Relaxed structures: CdInAsS

In CdInAsS, every Cd atom was replaced by Ca, Zn or Hg. Each began in the structure of CdInAsS, and the atoms and the lattice relaxed within its symmetry.

CdInAsS (R3m), relaxed in PBEsol (VASP):
{"group": "R3m", "cell": {"a": 4.229, "c": 20.606}, "sites": [["As", "3a", 0, 0, 0.8736], ["Cd", "3a", 0, 0, 0.0002], ["In", "3a", 0, 0, 0.4979], ["S", "3a", 0, 0, 0.375]]}

CdInAsS (R3m), relaxed in LDA (Quantum ESPRESSO):
{"group": "R3m", "cell": {"a": 4.179, "c": 20.366}, "sites": [["As", "3a", 0, 0, 0.1262], ["Cd", "3a", 0, 0, 0.9996], ["In", "3a", 0, 0, 0.5022], ["S", "3a", 0, 0, 0.6252]]}

CdInAsS (R3m), relaxed in SOGGA (VASP):
{"group": "R3m", "cell": {"a": 4.214, "c": 20.527}, "sites": [["As", "3a", 0, 0, 0.1263], ["Cd", "3a", 0, 0, 0.9996], ["In", "3a", 0, 0, 0.5022], ["S", "3a", 0, 0, 0.6251]]}

CaInAsS (R3m), relaxed in HSE06 (VASP):
{"group": "R3m", "cell": {"a": 4.369, "c": 21.857}, "sites": [["As", "3a", 0, 0, 0.8682], ["Ca", "3a", 0, 0, 0.0029], ["In", "3a", 0, 0, 0.4968], ["S", "3a", 0, 0, 0.379]]}

ZnInAsS (R3m), relaxed in PBEsol (VASP):
{"group": "R3m", "cell": {"a": 4.091, "c": 19.833}, "sites": [["As", "3a", 0, 0, 0.8791], ["In", "3a", 0, 0, 0.4972], ["S", "3a", 0, 0, 0.3694], ["Zn", "3a", 0, 0, 0.0011]]}

HgInAsS (R3m), relaxed in LDA (Quantum ESPRESSO):
{"group": "R3m", "cell": {"a": 4.203, "c": 20.444}, "sites": [["As", "3a", 0, 0, 0.1265], ["Hg", "3a", 0, 0, 0.0017], ["In", "3a", 0, 0, 0.5017], ["S", "3a", 0, 0, 0.6233]]}

HgInAsS (R3m), relaxed in SOGGA (VASP):
{"group": "R3m", "cell": {"a": 4.234, "c": 20.582}, "sites": [["As", "3a", 0, 0, 0.1265], ["Hg", "3a", 0, 0, 0.0018], ["In", "3a", 0, 0, 0.5018], ["S", "3a", 0, 0, 0.6232]]}

HgInAsS (R3m), relaxed in r2SCAN (GPAW):
{"group": "R3m", "cell": {"a": 4.272, "c": 20.835}, "sites": [["As", "3a", 0, 0, 0.1271], ["Hg", "3a", 0, 0, 0.0031], ["In", "3a", 0, 0, 0.5013], ["S", "3a", 0, 0, 0.6217]]}

HgInAsS (R3m), relaxed in HSE06 (VASP):
{"group": "R3m", "cell": {"a": 4.273, "c": 20.743}, "sites": [["As", "3a", 0, 0, 0.8728], ["Hg", "3a", 0, 0, 0.9971], ["In", "3a", 0, 0, 0.4989], ["S", "3a", 0, 0, 0.378]]}

ZnInAsS (R3m), held on the lattice of CdInAsS, relaxed in PBEsol (VASP):
{"group": "R3m", "cell": {"a": 4.229, "c": 20.606}, "sites": [["As", "3a", 0, 0, 0.8783], ["In", "3a", 0, 0, 0.4979], ["S", "3a", 0, 0, 0.371], ["Zn", "3a", 0, 0, 0.9996]]}

ZnInAsS (R3m), held on the lattice of CdInAsS, relaxed in HSE06 (VASP):
{"group": "R3m", "cell": {"a": 4.251, "c": 20.732}, "sites": [["As", "3a", 0, 0, 0.8773], ["In", "3a", 0, 0, 0.4985], ["S", "3a", 0, 0, 0.3721], ["Zn", "3a", 0, 0, 0.9989]]}
